Relaxed point defects in Ti2GeGa5 (P4/mmm)

Each is one defect in a periodic cell, named by the atoms that it adds and removes. Nearby atoms may have rearranged, and its site needn't be the most stable one. Unless it was free, the lattice is the bulk crystal's, which may come from another functional.

One interstitial H atom (Ga25Ge5HTi10), relaxed in r2SCAN with the lattice free:
41
Lattice="7.5229 -3.7615 0 3.7615 7.5229 0 0 0 8.7913" pbc="T T T"
Ti 0.017 0.015 0.045
Ti 3.773 0.013 0.005
Ti 7.542 0.009 0.005
Ti 3.777 3.782 0.005
Ti 7.546 3.777 0.005
Ga 3.779 -1.866 2.247
Ga 5.664 0.014 2.242
Ga 3.778 1.891 2.242
Ga 7.541 1.9 2.242
Ga 1.898 3.776 2.247
Ga 5.655 3.777 2.242
Ga 7.541 -1.867 2.251
Ga 1.897 0.014 2.251
Ga 9.422 3.777 2.251
Ga 3.778 5.658 2.251
Ga 3.792 0.012 4.347
Ga 7.543 0.028 4.347
Ga 3.776 3.762 4.347
Ga 7.527 3.779 4.347
Ti 5.667 -1.871 4.419
Ga 0.017 0.015 4.386
Ti 1.893 1.888 4.419
Ti 5.659 1.895 4.399
Ti 9.426 1.903 4.419
Ti 5.652 5.661 4.419
Ga 7.524 -1.768 6.522
Ga 1.996 0.031 6.522
Ga 5.614 0.03 6.548
Ga 7.525 1.85 6.548
Ga 3.794 1.941 6.548
Ga 5.705 3.761 6.548
Ga 9.323 3.76 6.522
Ga 3.795 5.559 6.522
Ga 3.779 -1.866 6.556
Ga 1.898 3.776 6.556
H 0.017 0.015 7.036
Ge 5.657 -1.863 8.788
Ge 1.901 1.898 8.788
Ge 5.659 1.895 8.788
Ge 9.418 1.893 8.788
Ge 5.662 5.653 8.788
